Relaxed point defects in HfZr3O8 (P1)

Each is one defect in a periodic cell, named by the atoms that it adds and removes. Nearby atoms may have rearranged, and its site needn't be the most stable one. Unless it was free, the lattice is the bulk crystal's, which may come from another functional.

Cr in place of one Hf atom (CrHf7O64Zr24, charge +2), loosely relaxed in r2SCAN:
96
Lattice="0.0025 0.0176 10.5525 -10.1232 0.0099 5.2756 -0.0261 -10.1681 5.2788" pbc="T T T"
O -1.259 -1.441 1.897
Zr -2.417 -0.03 2.728
Zr -0.013 -2.562 3.015
O -4.097 -0.777 3.569
O -1.379 -3.819 4.057
O -1.349 -6.351 4.214
O -6.518 -1.245 4.262
O -1.346 -1.221 4.412
O -4.058 -3.301 4.747
Hf -5.025 -5.091 5.293
Hf -0.015 -5.101 5.281
Hf -5.108 -0.007 5.278
Zr -2.362 -7.668 5.537
Zr -7.386 -2.637 5.599
Zr -2.375 -2.554 5.657
O -8.918 -0.607 6.043
O -3.361 -5.835 6.162
O -3.51 -0.781 6.223
O -0.928 -9.191 6.341
O -6.021 -3.814 6.658
O -0.96 -3.848 6.681
O -0.973 -6.462 6.831
O -6.044 -6.329 6.877
O -6.265 -1.23 6.867
O -1.079 -1.256 7.005
O -3.291 -8.34 7.339
O -3.378 -3.313 7.397
O -8.427 -3.241 7.368
Zr -7.424 -5.072 7.945
Zr -2.334 -5.09 7.917
Zr -5.017 -7.615 8.232
Zr -5.048 -2.516 8.252
O -4.002 -5.846 8.84
O -9.104 -0.728 8.774
O -9.078 -5.881 8.857
O -4.003 -0.752 8.854
O -1.286 -8.855 9.177
O -6.436 -8.864 9.303
O -6.408 -3.784 9.291
O -1.372 -3.697 9.317
O -6.378 -6.318 9.52
O -1.329 -6.279 9.508
O -6.409 -1.225 9.541
O -1.126 -1.064 9.808
O -9.146 -8.517 9.996
O -4.014 -8.469 9.96
O -9.096 -3.334 10.04
O -4.062 -3.254 10.023
Hf -5.032 -5.028 10.547
Hf -5.051 0.003 10.575
Zr -2.386 -7.582 10.81
Zr -7.375 -7.574 10.881
Zr -7.429 -2.53 10.882
Zr -2.351 -2.483 10.965
O -3.401 -5.819 11.441
O -8.469 -5.827 11.466
O -8.478 -0.734 11.459
O -3.415 -0.703 11.473
O -1.025 -8.876 11.823
O -6.053 -8.877 11.927
O -6.07 -3.809 11.931
O -0.981 -3.826 11.95
O -6.063 -6.336 12.124
O -0.995 -6.328 12.107
O -6.054 -1.243 12.15
O -8.422 -8.335 12.612
O -3.373 -8.316 12.602
O -3.413 -3.315 12.637
O -8.411 -3.222 12.696
Zr -2.435 -10.096 13.178
Zr -7.414 -5.066 13.192
Zr -2.364 -5.078 13.197
Zr -7.445 -10.086 13.303
Zr -0.02 -7.585 13.426
Zr -5.048 -7.589 13.512
Zr -10.033 -7.541 13.55
Zr -5.066 -2.549 13.522
Zr -10.088 -2.478 13.551
O -9.094 -5.777 14.123
O -4.047 -5.814 14.103
O -9.18 -0.553 14.052
O -1.339 -8.839 14.455
O -6.408 -8.868 14.583
O -6.42 -3.805 14.603
O -6.404 -6.322 14.793
O -9.045 -8.384 15.271
O -4.037 -8.399 15.251
O -9.102 -3.241 15.304
Hf -10.124 -10.118 15.828
Hf -10.128 -5.011 15.85
Zr -7.404 -7.566 16.176
O -8.458 -5.767 16.734
O -6.031 -8.87 17.208
O -8.42 -8.317 17.924
Zr -7.423 -10.126 18.457
Cr -10.055 -9.986 20.945

Cr in place of one Hf atom (CrHf7O64Zr24, charge -2, atomic moments summing to 3.5 μB), loosely relaxed in r2SCAN:
96
Lattice="0.0025 0.0176 10.5525 -10.1232 0.0099 5.2756 -0.0261 -10.1681 5.2788" pbc="T T T"
O -1.128 -1.391 1.699
Zr -2.339 -0.03 2.638
Zr -0.018 -2.559 2.969
O -4.047 -0.732 3.55
O -1.382 -3.829 4.033
O -1.39 -6.359 4.223
O -6.406 -1.255 4.244
O -1.356 -1.276 4.276
O -4.056 -3.284 4.761
Hf -5.065 -5.08 5.283
Hf -5.056 -0.002 5.287
Hf -0.003 -0.016 5.289
Zr -2.307 -7.707 5.609
Zr -2.354 -2.553 5.616
Zr -7.476 -2.485 5.61
O -3.385 -5.812 6.154
O -8.421 -0.693 6.18
O -3.376 -0.716 6.176
O -6.057 -3.803 6.641
O -0.955 -8.953 6.699
O -0.985 -3.836 6.659
O -0.974 -6.372 6.836
O -0.954 -1.267 6.837
O -6.053 -6.342 6.86
O -6.036 -1.255 6.856
O -3.347 -8.326 7.397
O -3.353 -3.263 7.399
O -8.401 -3.215 7.402
Zr -7.434 -5.063 7.903
Zr -2.361 -5.114 7.901
Zr -7.446 -0.001 7.89
Zr -2.328 -0.023 7.954
Zr -0.021 -7.684 8.233
Zr -5.067 -7.627 8.245
Zr -5.056 -2.522 8.25
Zr -0.022 -2.514 8.302
O -9.183 -5.663 8.743
O -4.064 -5.796 8.809
O -9.136 -0.701 8.817
O -4.114 -0.665 8.786
O -6.437 -8.892 9.317
O -1.385 -8.931 9.337
O -1.344 -3.876 9.316
O -6.424 -3.799 9.298
O -1.529 -1.363 9.374
O -1.375 -6.392 9.489
O -6.422 -6.319 9.506
O -6.439 -1.255 9.518
O -4.074 -8.371 10.03
O -9.103 -8.027 10.001
O -4.063 -3.263 10.03
O -9.145 -3.25 10.059
Cr -10.005 -10.023 10.489
Hf -10.128 -5.086 10.537
Hf -0.023 -5.119 10.538
Hf -5.073 0.015 10.546
Hf -5.063 -5.051 10.551
Zr -7.412 -7.578 10.904
Zr -2.372 -7.65 10.896
Zr -7.442 -2.529 10.895
Zr -2.326 -2.512 10.882
O -3.392 -5.801 11.42
O -8.416 -5.697 11.424
O -8.43 -0.682 11.439
O -3.414 -0.703 11.435
O -0.991 -8.916 11.949
O -0.969 -3.853 11.927
O -6.05 -3.794 11.919
O -6.019 -8.895 11.952
O -0.997 -6.362 12.111
O -6.055 -1.244 12.148
O -6.045 -6.316 12.151
O -8.384 -8.286 12.682
O -3.342 -8.298 12.689
O -3.377 -3.289 12.663
O -8.407 -3.2 12.695
Zr -7.443 -5.054 13.211
Zr -2.371 -5.096 13.185
Zr -7.439 0.002 13.222
Zr -5.064 -7.623 13.541
Zr -5.051 -2.528 13.518
O -9.13 -5.815 14.074
O -4.074 -5.781 14.087
O -9.11 -0.715 14.111
O -6.444 -8.881 14.597
O -1.335 -8.91 14.603
O -6.406 -3.792 14.568
O -6.424 -6.328 14.804
O -9.14 -8.362 15.308
O -4.057 -8.361 15.312
O -9.115 -3.318 15.308
Zr -7.437 -7.621 16.16
O -8.448 -5.791 16.7
O -6.044 -8.879 17.217
O -8.418 -8.32 17.944
Zr -10.126 -7.604 18.818

Cr in place of one Hf atom (CrHf7O64Zr24, charge -4, atomic moments summing to 3.4 μB), loosely relaxed in r2SCAN:
96
Lattice="0.0025 0.0176 10.5525 -10.1232 0.0099 5.2756 -0.0261 -10.1681 5.2788" pbc="T T T"
O -1.144 -1.407 1.726
Zr -2.316 -0.002 2.627
Zr -0.005 -2.55 2.968
O -4.001 -0.704 3.561
O -1.371 -3.81 4.02
O -1.391 -6.313 4.229
O -1.339 -1.275 4.304
O -6.271 -1.237 4.3
O -4.036 -3.282 4.755
Hf -5.089 -5.043 5.269
Hf -0.014 -0.017 5.312
Zr -7.561 -2.404 5.496
Zr -2.332 -7.68 5.622
Zr -2.349 -2.549 5.616
O -3.408 -5.772 6.146
O -8.402 -0.676 6.204
O -3.338 -0.72 6.195
O -1.005 -3.852 6.644
O -6.076 -3.773 6.597
O -1.043 -8.887 6.775
O -6.047 -6.315 6.842
O -0.985 -6.35 6.833
O -0.904 -1.3 6.879
O -6.008 -1.228 6.883
O -3.417 -8.315 7.396
O -8.414 -3.193 7.365
O -3.352 -3.249 7.407
Zr -2.387 -5.124 7.888
Zr -7.451 -5.039 7.866
Zr -7.442 -0.001 7.894
Zr -2.25 -0.028 8.002
Zr -0.049 -7.706 8.22
Zr -5.111 -7.621 8.245
Zr -5.062 -2.509 8.239
Zr -0.008 -2.638 8.305
O -4.094 -5.776 8.798
O -9.159 -5.661 8.756
O -9.138 -0.691 8.832
O -4.059 -0.69 8.829
O -1.39 -3.897 9.328
O -6.427 -3.784 9.281
O -6.461 -8.863 9.354
O -1.406 -8.942 9.375
O -1.368 -1.336 9.434
O -1.419 -6.416 9.465
O -6.446 -6.304 9.508
O -6.435 -1.244 9.52
O -4.095 -8.343 10.023
O -4.063 -3.255 10.039
O -9.133 -3.239 10.041
O -9.232 -7.979 10.154
Hf -0.054 -5.185 10.549
Hf -10.119 -5.093 10.524
Hf -5.072 -5.045 10.543
Hf -5.04 -10.156 10.602
Zr -2.393 -7.663 10.912
Zr -7.43 -7.583 10.915
Zr -7.432 -2.521 10.91
Zr -2.315 -2.493 10.884
O -3.407 -5.8 11.419
O -8.418 -5.728 11.421
O -3.408 -0.692 11.436
O -8.441 -0.665 11.467
O -1.028 -8.931 11.948
O -0.979 -3.868 11.917
O -6.057 -3.799 11.902
O -6.041 -8.887 11.961
O -1.022 -6.393 12.108
O -6.055 -6.322 12.142
O -6.054 -1.252 12.137
O -8.454 -3.332 12.606
O -8.379 -8.282 12.716
O -3.406 -8.335 12.654
O -3.375 -3.279 12.663
Zr -7.458 -5.074 13.204
Zr -2.363 -5.092 13.188
Zr -5.046 -2.478 13.514
Zr -5.068 -7.624 13.551
O -9.158 -5.85 14.059
O -4.077 -5.78 14.076
O -8.72 -1.296 14.239
O -6.406 -3.765 14.513
O -6.455 -8.884 14.603
O -1.579 -8.787 14.602
O -6.44 -6.304 14.794
O -9.165 -8.358 15.33
O -4.131 -8.322 15.339
O -9.127 -3.484 15.316
Hf -5.104 -10.145 15.842
Zr -7.441 -7.604 16.151
O -8.456 -5.783 16.688
O -6.058 -8.876 17.229
O -8.336 -8.149 17.945
Zr -7.558 -10.056 18.521
Zr -10.126 -7.686 18.861
Cr -9.587 -9.964 20.544
